Relaxed surfaces of Mn2Si (Pnma)

Miller indices refer to the conventional cell with roughly a = 5.1 Å, b = 3.9 Å, c = 7.5 Å. A slab's termination, or an adsorbate's site, needn't be the most stable one. Unless it was free, the lattice is the bulk crystal's, which may come from another functional.

A (013) slab (40 Mn and 20 Si atoms, net moment 124.9 μB), relaxed in r2SCAN:
60
Lattice="5.0609 0 0 0 13.9423 0 0 0 23.477" pbc="T T F"
Mn 0.921 3.941 7.092
Mn 2.242 6.353 7.107
Mn 1.609 10.912 7.092
Mn 0.288 13.324 7.107
Si 1.562 1.54 7.183
Si 0.969 8.511 7.183
Mn 4.142 1.945 7.577
Mn 3.449 8.916 7.577
Si 3.537 4.357 7.732
Si 4.054 11.328 7.732
Mn 4.756 6.613 8.003
Mn 2.835 13.585 8.003
Mn 2.128 2.888 9.265
Si 1.106 5.227 9.287
Mn 0.402 9.859 9.265
Si 1.425 12.198 9.287
Mn 0.728 0.64 9.378
Mn 1.802 7.611 9.378
Mn 4.663 3.334 9.913
Mn 3.381 5.599 9.896
Mn 2.928 10.305 9.913
Mn 4.211 12.57 9.896
Si 3.528 1.005 9.958
Si 4.063 7.977 9.958
Si 1.016 1.946 11.411
Mn 0.439 6.566 11.381
Si 1.514 8.917 11.411
Mn 2.091 13.537 11.381
Mn 1.741 4.296 11.47
Mn 0.79 11.267 11.47
Mn 3.32 2.32 12.007
Mn 4.271 9.291 12.007
Mn 4.622 0.05 12.096
Si 4.045 4.669 12.066
Mn 2.97 7.021 12.096
Si 3.547 11.641 12.066
Si 1.533 5.61 13.519
Si 0.998 12.581 13.519
Mn 1.68 1.017 13.581
Mn 0.398 3.282 13.564
Mn 0.85 7.988 13.581
Mn 2.133 10.253 13.564
Mn 4.333 5.976 14.099
Mn 3.259 12.947 14.099
Si 3.955 1.389 14.19
Mn 2.933 3.727 14.212
Si 3.636 8.36 14.19
Mn 4.659 10.699 14.212
Mn 0.305 0.002 15.474
Mn 2.226 6.974 15.474
Si 1.524 2.259 15.745
Si 1.007 9.23 15.745
Mn 0.919 4.671 15.9
Mn 1.612 11.642 15.9
Si 3.499 5.075 16.294
Si 4.092 12.047 16.294
Mn 2.819 0.263 16.37
Mn 4.14 2.675 16.385
Mn 4.773 7.234 16.37
Mn 3.452 9.646 16.385

A (101) slab (24 Mn and 12 Si atoms, net moment 73.1 μB), relaxed in r2SCAN:
36
Lattice="3.9209 0 0 0 9.0356 0 0 0 26.3069" pbc="T T F"
Mn 2.941 0.1 7.173
Si 0.98 7.532 7.246
Mn 2.941 2.902 7.806
Mn 0.98 5.129 7.906
Si 0.98 1.412 8.015
Mn 2.941 6.904 8.52
Si 2.941 4.706 9.44
Mn 0.98 8.4 9.506
Mn 0.98 3.203 9.674
Mn 2.941 1.085 9.799
Mn 0.98 5.914 10.541
Si 2.941 7.639 10.789
Si 0.98 1.423 11.333
Mn 2.941 3.144 11.484
Mn 0.98 8.057 12.24
Mn 2.941 5.77 12.32
Si 0.98 4.27 12.448
Mn 2.941 0.717 12.656
Mn 0.98 2.118 13.651
Si 2.941 7.601 13.859
Mn 0.98 6.1 13.987
Mn 2.941 3.813 14.067
Mn 0.98 8.727 14.823
Si 2.941 1.412 14.974
Si 0.98 4.232 15.518
Mn 2.941 5.956 15.765
Mn 0.98 1.75 16.508
Mn 2.941 8.668 16.633
Mn 2.941 3.47 16.8
Si 0.98 7.164 16.867
Mn 0.98 4.966 17.787
Si 2.941 1.423 18.292
Mn 2.941 6.741 18.4
Mn 0.98 8.968 18.501
Mn 0.98 2.735 19.134
Si 2.941 4.338 19.061

A (210) slab (40 Mn and 20 Si atoms, net moment 125.5 μB), relaxed in r2SCAN:
60
Lattice="7.4853 0 0 0 9.333 0 0 0 23.4548" pbc="T T F"
Mn 3.3 2.397 7.035
Si 0.861 2.703 6.994
Mn 0.443 7.063 7.035
Si 2.881 7.369 6.994
Mn 1.501 0.267 7.156
Mn 2.242 4.934 7.156
Si 4.7 4.44 7.506
Si 6.528 9.107 7.506
Mn 5.979 2.192 7.603
Mn 5.249 6.859 7.603
Mn 7.097 4.586 7.765
Mn 4.131 9.253 7.765
Si 2.703 1.224 9.234
Si 1.04 5.891 9.234
Mn 0.286 1.097 9.307
Mn 3.456 5.763 9.307
Mn 1.45 3.425 9.367
Mn 2.292 8.091 9.367
Mn 4.082 3.25 9.533
Mn 7.146 7.917 9.533
Mn 5.208 0.893 9.928
Si 6.496 3.097 9.93
Mn 6.02 5.559 9.928
Si 4.732 7.763 9.93
Si 2.718 4.529 11.196
Si 1.024 9.196 11.196
Mn 2.373 2.09 11.538
Mn 1.37 6.756 11.538
Mn 0.337 4.278 11.646
Mn 3.406 8.945 11.646
Mn 7.148 1.76 11.809
Mn 4.079 6.427 11.809
Mn 5.112 3.949 11.917
Mn 6.116 8.615 11.917
Si 4.767 1.509 12.258
Si 6.461 6.176 12.258
Mn 1.465 0.479 13.527
Si 0.99 2.942 13.524
Mn 2.277 5.146 13.527
Si 2.753 7.609 13.524
Mn 3.404 2.788 13.922
Mn 0.339 7.455 13.922
Mn 4.029 0.276 14.148
Mn 6.035 2.614 14.087
Mn 7.199 4.942 14.148
Mn 5.193 7.281 14.087
Si 6.445 0.148 14.221
Si 4.782 4.815 14.221
Mn 0.388 1.452 15.69
Mn 3.354 6.119 15.69
Si 2.785 1.598 15.949
Mn 1.506 3.846 15.851
Si 0.958 6.265 15.949
Mn 2.236 8.513 15.851
Mn 5.243 1.105 16.299
Mn 5.985 5.771 16.299
Mn 4.185 3.642 16.419
Mn 7.043 8.309 16.419
Si 6.624 3.336 16.46
Si 4.604 8.003 16.46

A (010) slab (24 Mn and 12 Si atoms, net moment 75.6 μB), relaxed in r2SCAN:
36
Lattice="5.0609 0 0 0 7.4853 0 0 0 24.0821" pbc="T T F"
Mn 1.665 0.376 6.868
Mn 4.195 3.367 6.868
Si 4.119 0.92 7.068
Si 1.589 2.823 7.068
Mn 2.136 5.2 7.131
Mn 4.666 6.028 7.131
Mn 0.423 1.426 9.077
Mn 2.954 2.317 9.077
Mn 0.774 4.034 9.091
Si 3.567 4.757 9.085
Si 1.036 6.471 9.085
Mn 3.304 7.193 9.091
Si 4.026 1.029 11.048
Si 1.496 2.714 11.048
Mn 1.725 0.305 11.07
Mn 4.255 3.438 11.07
Mn 2.123 5.19 11.06
Mn 4.654 6.038 11.06
Mn 0.407 1.447 13.022
Mn 2.938 2.296 13.022
Mn 0.806 4.048 13.012
Si 3.565 4.771 13.034
Si 1.035 6.457 13.034
Mn 3.336 7.18 13.012
Mn 1.756 0.292 14.991
Si 4.025 1.014 14.997
Si 1.494 2.729 14.997
Mn 4.287 3.451 14.991
Mn 2.107 5.168 15.005
Mn 4.638 6.06 15.005
Mn 0.394 1.457 16.951
Mn 2.925 2.285 16.951
Si 3.472 4.663 17.014
Si 0.942 6.565 17.014
Mn 0.866 4.118 17.214
Mn 3.396 7.109 17.214

A (211) slab (48 Mn and 24 Si atoms, net moment 145.6 μB), relaxed in r2SCAN with the first 24 atoms held:
72
Lattice="8.45 0 0 -3.6386 8.5945 0 0 0 26.1506" pbc="T T F"
Mn 3.126 4.739 11.23
Si 5.596 0.569 11.635
Mn 5.02 2.969 11.587
Mn 4.016 7.611 11.838
Si 1.371 0.293 12.013
Mn -1.099 4.167 12.016
Mn 7.73 1.621 12.089
Si 5.26 5.494 12.093
Mn -1.024 6.77 12.267
Mn 1.611 2.819 12.519
Si 1.035 5.219 12.47
Mn 3.505 1.048 12.875
Mn 1.307 7.546 13.276
Mn 3.201 5.776 13.632
Si 3.776 3.376 13.68
Mn 5.836 1.824 13.884
Si -0.449 3.101 14.058
Mn 5.91 4.428 14.134
Mn -2.918 6.974 14.061
Si 3.441 8.301 14.138
Mn 0.795 0.983 14.312
Si -0.784 8.026 14.516
Mn -0.209 5.626 14.564
Mn 1.685 3.855 14.92
Mn 3.176 7.659 7.148
Si 5.484 3.545 7.527
Mn 5.21 5.968 7.543
Mn 7.489 1.922 7.715
Si 1.207 3.33 7.797
Mn -0.944 7.244 7.772
Si -3.077 8.524 7.854
Mn -0.827 4.575 8.008
Mn 2.648 1.348 8.091
Si 1.12 8.425 8.245
Mn 1.46 5.908 8.373
Mn 3.412 4.013 8.617
Mn 4.971 1.969 9.195
Si 3.712 6.307 9.516
Mn 6.895 0.159 9.572
Mn 5.746 4.776 9.844
Mn 0.726 1.382 9.926
Si -0.498 6.107 9.952
Mn -2.584 7.407 9.968
Si 7.084 2.688 10.075
Mn 0.804 4.001 10.212
Mn 3.424 0.02 10.424
Si 2.861 2.435 10.402
Mn 1.682 6.848 10.82
Mn 3.13 1.747 15.33
Si 1.951 6.159 15.749
Mn 1.387 8.575 15.727
Mn 4.007 4.593 15.939
Si -2.273 5.906 16.075
Mn 7.395 1.187 16.182
Si 5.309 2.487 16.199
Mn 4.085 7.213 16.224
Mn -0.935 3.819 16.307
Si 1.099 2.288 16.635
Mn -2.084 8.435 16.578
Mn -0.16 6.625 16.956
Mn 1.399 4.581 17.533
Mn 3.351 2.687 17.777
Si 3.691 0.17 17.906
Mn 5.638 4.019 18.142
Mn 2.163 7.246 18.059
Si 7.889 0.07 18.297
Mn 5.755 1.351 18.379
Si 3.605 5.264 18.353
Mn -2.677 6.672 18.436
Mn -0.399 2.626 18.608
Si -0.673 5.05 18.624
Mn 1.635 0.935 19.002

A (021) slab (48 Mn and 24 Si atoms, net moment 152.4 μB), relaxed in r2SCAN:
72
Lattice="5.0609 0 0 0 15.4754 0 0 0 25.5069" pbc="T T F"
Mn 1.259 12.953 6.929
Si 3.85 13.486 7.292
Mn 2.015 6.241 7.384
Si 0.672 15.261 7.62
Mn 3.152 0.35 7.728
Mn 4.588 7.071 7.674
Mn 1.574 8.855 7.817
Si 4.012 9.39 8.219
Mn 0.317 2.082 8.304
Mn 2.838 2.976 8.539
Si 1.835 11.167 8.634
Mn 4.498 11.701 8.77
Mn 0.704 4.645 8.972
Si 3.443 5.323 9.152
Mn 2.223 13.525 9.336
Mn 4.675 14.314 9.605
Si 0.982 7.015 9.659
Mn 3.256 7.705 9.848
Mn 1.676 0.511 9.954
Si 3.946 1.209 10.132
Mn 0.463 9.391 10.242
Mn 3.035 10.251 10.512
Si 1.403 2.867 10.575
Mn 4.167 3.561 10.759
Mn 0.916 11.87 10.931
Si 3.686 12.58 11.109
Mn 2.057 5.257 11.201
Mn 4.604 6.071 11.429
Si 1.058 14.223 11.551
Mn 3.335 14.904 11.738
Mn 1.731 7.777 11.896
Mn 0.355 1.146 12.137
Si 4.049 8.483 12.062
Mn 2.866 1.967 12.388
Si 1.596 10.117 12.497
Mn 4.357 10.804 12.694
Mn 0.704 3.678 12.813
Si 3.465 4.365 13.01
Mn 2.195 12.515 13.119
Si 1.012 6 13.445
Mn 4.706 13.336 13.37
Mn 3.33 6.705 13.611
Mn 1.725 15.053 13.769
Si 4.003 0.259 13.956
Mn 0.457 8.411 14.078
Mn 3.004 9.225 14.306
Si 1.375 1.902 14.398
Mn 4.145 2.612 14.576
Mn 0.894 10.921 14.748
Si 3.658 11.615 14.931
Mn 2.026 4.231 14.995
Mn 4.598 5.091 15.265
Si 1.115 13.273 15.375
Mn 3.385 13.971 15.553
Mn 1.805 6.777 15.659
Si 4.078 7.467 15.848
Mn 0.386 0.168 15.902
Mn 2.838 0.957 16.171
Si 1.617 9.159 16.355
Mn 4.357 9.837 16.535
Mn 0.563 2.782 16.737
Si 3.226 3.315 16.873
Mn 2.223 11.506 16.968
Mn 4.744 12.4 17.202
Si 1.049 5.092 17.288
Mn 3.487 5.627 17.69
Mn 0.473 7.411 17.833
Mn 1.909 14.133 17.779
Si 4.389 14.697 17.887
Mn 3.046 8.241 18.123
Si 1.211 0.996 18.215
Mn 3.802 1.529 18.577

A (012) slab (32 Mn and 16 Si atoms, net moment 100.7 μB), relaxed in r2SCAN:
48
Lattice="5.0609 0 0 0 10.8407 0 0 0 25.2513" pbc="T T F"
Si 1.734 8.241 7.127
Mn 0.37 6.146 7.453
Mn 4.311 8.852 7.479
Mn 1.637 3.712 7.931
Mn 2.924 6.523 8.326
Si 0.97 1.351 8.477
Si 4.098 4.269 8.46
Mn 3.456 1.817 8.729
Mn 2.141 10.009 8.813
Mn 0.759 7.774 9.459
Mn 4.685 10.492 9.629
Si 1.437 5.417 9.829
Si 3.527 8.261 9.987
Mn 0.393 3.111 10.25
Mn 4.231 5.893 10.395
Mn 1.78 0.909 10.788
Mn 2.922 3.662 10.793
Si 1.082 9.416 11.206
Si 4.051 1.402 11.3
Mn 2.108 7.111 11.658
Mn 3.335 9.914 11.737
Mn 0.809 4.913 12.181
Mn 4.647 7.718 12.261
Si 1.507 2.601 12.55
Si 3.554 5.404 12.702
Mn 0.414 0.286 12.991
Mn 4.252 3.091 13.071
Mn 1.726 8.931 13.514
Mn 2.953 0.894 13.594
Si 1.01 6.603 13.951
Si 3.979 9.429 14.045
Mn 2.139 4.343 14.458
Mn 3.28 7.095 14.463
Mn 0.83 2.112 14.856
Mn 4.668 4.893 15.001
Si 1.534 10.584 15.264
Si 3.624 2.588 15.422
Mn 0.375 8.353 15.623
Mn 4.302 0.23 15.792
Mn 2.92 8.837 16.438
Mn 1.605 6.188 16.523
Si 0.963 3.736 16.791
Si 4.091 6.653 16.774
Mn 2.137 1.481 16.925
Mn 3.424 4.292 17.321
Mn 4.691 1.858 17.798
Mn 0.75 9.993 17.772
Si 3.327 10.605 18.125

A (021) slab (48 Mn and 24 Si atoms, net moment 149.2 μB), relaxed in r2SCAN with the first 28 atoms held:
72
Lattice="5.0609 0 0 0 15.4754 0 0 0 26.1827" pbc="T T F"
Si 1.499 10.11 10.933
Mn 4.282 10.82 11.119
Mn 0.779 3.662 11.271
Si 3.562 4.372 11.457
Mn 2.11 12.475 11.552
Mn 4.64 13.366 11.786
Si 1.032 5.992 11.881
Mn 3.31 6.703 12.067
Mn 1.751 15.02 12.219
Si 4.029 0.255 12.405
Mn 0.421 8.357 12.501
Mn 2.951 9.248 12.734
Si 1.499 1.875 12.829
Mn 4.282 2.586 13.015
Mn 0.779 10.903 13.167
Mn 2.11 4.24 13.449
Si 3.562 11.613 13.353
Mn 4.64 5.131 13.682
Si 1.032 13.233 13.778
Mn 3.31 13.944 13.964
Mn 1.751 6.786 14.116
Si 4.029 7.496 14.302
Mn 0.421 0.123 14.397
Mn 2.951 1.014 14.63
Si 1.499 9.116 14.726
Mn 4.282 9.827 14.912
Mn 0.779 2.669 15.064
Si 3.562 3.379 15.25
Si 1.69 10.98 7.144
Mn 4.27 11.557 7.162
Mn 2.107 13.374 7.682
Mn 4.654 14.291 7.955
Si 0.808 6.904 8.114
Mn 3.269 7.602 8.067
Mn 1.738 0.594 8.186
Si 4.192 1.195 8.525
Mn 0.437 9.322 8.541
Mn 4.274 3.686 8.94
Si 1.601 2.91 9.022
Mn 2.96 10.179 9.045
Mn 0.766 11.848 9.359
Mn 2.065 5.26 9.536
Si 3.564 12.581 9.548
Mn 4.598 6.126 9.982
Si 1.067 14.204 9.958
Mn 3.326 14.956 10.159
Mn 1.77 7.764 10.303
Si 4.073 8.492 10.489
Mn 0.465 1.105 10.592
Mn 3 2.012 10.814
Mn 2.061 11.477 15.369
Mn 4.596 12.383 15.591
Si 0.988 4.997 15.694
Mn 3.291 5.725 15.879
Mn 1.735 14.008 16.024
Mn 0.463 7.362 16.2
Si 3.994 14.76 16.225
Si 1.497 0.907 16.635
Mn 2.996 8.228 16.646
Mn 4.295 1.641 16.824
Mn 2.101 3.31 17.138
Mn 0.786 9.803 17.242
Si 3.459 10.579 17.16
Mn 4.624 4.166 17.641
Si 0.869 12.293 17.658
Mn 3.323 12.894 17.997
Mn 1.792 5.887 18.115
Si 4.253 6.585 18.069
Mn 0.407 14.673 18.228
Mn 2.954 0.114 18.5
Mn 0.791 1.932 19.021
Si 3.371 2.509 19.039

A (212) slab (48 Mn and 24 Si atoms, net moment 149.2 μB), relaxed in r2SCAN:
72
Lattice="9.0356 0 0 2.8347 8.8921 0 0 0 25.6162" pbc="T T F"
Si 10.514 7.792 6.988
Mn 8.938 1.056 7.28
Mn 6.184 0.71 7.703
Mn 2.03 5.256 7.762
Mn 3.711 7.319 7.798
Si 1.603 2.819 7.943
Mn 2.365 0.519 8.091
Si 4.486 5.034 8.116
Mn 8.633 6.88 8.289
Mn 3.992 2.593 8.67
Si 7.588 2.215 8.932
Mn 8.885 4.254 8.956
Mn 5.985 6.731 9.128
Si 7.246 8.844 9.186
Mn 6.154 4.066 9.533
Mn 10.903 8.528 9.507
Si 10.368 6.124 9.939
Mn 0.704 1.661 9.968
Si 4.326 8.248 10.125
Mn 2.122 3.813 10.17
Mn 5.804 1.547 10.313
Mn 3.813 5.824 10.466
Si 7.66 5.679 10.637
Mn 8.767 7.868 10.907
Mn 3.142 1.174 10.977
Si 4.351 3.365 11.018
Mn 7.983 3.173 11.255
Mn 6.142 7.494 11.579
Si 7.626 0.743 11.663
Mn 9.648 5.061 11.929
Mn 11.13 7.243 11.941
Si 1.349 2.72 12.127
Mn 5.842 4.976 12.076
Mn 1.004 0.277 12.395
Si 4.767 0.217 12.722
Mn 5.909 2.408 12.789
Mn 3.126 4.507 12.827
Si 4.269 6.698 12.894
Mn 8.032 6.639 13.222
Mn 3.193 1.939 13.54
Si 7.687 4.196 13.489
Mn 8.423 1.854 13.687
Mn 9.776 8.564 13.675
Si 10.445 6.172 13.953
Mn 5.729 8.314 14.038
Mn 10.088 3.743 14.361
Si 4.685 3.551 14.598
Mn 5.894 5.742 14.639
Mn 3.103 7.94 14.709
Si 1.376 1.237 14.979
Mn 5.223 1.092 15.151
Mn 3.231 5.368 15.304
Mn 6.914 3.102 15.446
Si 7.544 7.56 15.492
Mn 8.331 5.255 15.648
Si 7.704 0.792 15.677
Mn 2.882 2.849 16.084
Mn 10.003 7.279 16.109
Si 4.624 6.964 16.43
Mn 3.051 0.185 16.488
Mn 9.186 2.661 16.66
Si 10.483 4.7 16.684
Mn 5.044 4.323 16.946
Mn 0.403 0.035 17.327
Si 4.549 1.881 17.5
Mn 6.67 6.396 17.526
Si 7.432 4.096 17.673
Mn 8.159 8.488 17.818
Mn 7.006 1.66 17.854
Mn 2.852 6.206 17.913
Mn 9.133 5.859 18.337
Si 10.392 8.015 18.628

A (011) slab (24 Mn and 12 Si atoms, net moment 76.5 μB), relaxed in r2SCAN with the first 16 atoms held:
36
Lattice="5.0609 0 0 0 8.45 0 0 0 25.0404" pbc="T T F"
Si 1.499 2.854 10.613
Si 1.032 7.079 10.613
Mn 4.282 3.505 10.954
Mn 3.31 7.73 10.954
Mn 0.421 0.795 11.748
Mn 2.11 5.02 11.748
Mn 2.951 1.611 12.175
Mn 4.64 5.836 12.175
Mn 0.779 3.126 12.969
Mn 1.751 7.351 12.969
Si 3.562 3.776 13.309
Si 4.029 8.001 13.309
Si 1.499 1.035 14.086
Si 1.032 5.26 14.086
Mn 4.282 1.685 14.427
Mn 3.31 5.91 14.427
Si 1.7 4.573 7.089
Mn 4.276 5.213 7.26
Mn 0.387 2.668 8.095
Mn 2.082 6.779 8.147
Mn 4.636 7.638 8.658
Mn 2.945 3.418 8.815
Mn 1.758 0.704 9.385
Mn 0.746 4.921 9.47
Si 4.112 1.365 9.758
Si 3.551 5.6 9.827
Mn 0.416 7.443 15.143
Mn 2.121 3.249 15.168
Mn 4.706 3.958 15.637
Mn 2.945 8.188 15.746
Mn 0.718 1.186 16.665
Mn 1.716 5.677 16.655
Si 3.327 1.931 16.822
Si 4.184 6.21 16.769
Si 1.276 3.432 17.594
Mn 3.722 4.076 18.065

A (011) slab (24 Mn and 12 Si atoms, net moment 73.7 μB), relaxed in r2SCAN:
36
Lattice="5.0609 0 0 0 8.45 0 0 0 23.9226" pbc="T T F"
Si 0.811 0.37 7.155
Si 1.719 4.595 7.155
Mn 3.302 1.017 7.274
Mn 4.289 5.242 7.274
Mn 0.448 2.644 8.094
Mn 2.082 6.869 8.094
Mn 2.968 3.331 8.791
Mn 4.623 7.556 8.791
Mn 1.775 0.705 9.471
Mn 0.756 4.93 9.471
Si 4.105 1.36 9.806
Si 3.486 5.585 9.806
Si 1.443 2.842 10.593
Si 1.087 7.067 10.593
Mn 4.267 3.509 10.966
Mn 3.324 7.734 10.966
Mn 0.415 0.793 11.787
Mn 2.116 5.018 11.787
Mn 2.945 1.612 12.135
Mn 4.646 5.837 12.135
Mn 0.794 3.122 12.956
Mn 1.737 7.347 12.956
Si 3.618 3.789 13.329
Si 3.974 8.014 13.329
Si 1.575 1.046 14.117
Si 0.956 5.271 14.117
Mn 4.305 1.7 14.452
Mn 3.286 5.925 14.452
Mn 2.093 3.299 15.132
Mn 0.438 7.524 15.132
Mn 4.613 3.986 15.829
Mn 2.979 8.211 15.829
Mn 0.771 1.389 16.649
Mn 1.759 5.614 16.649
Si 3.342 2.035 16.767
Si 4.25 6.26 16.767
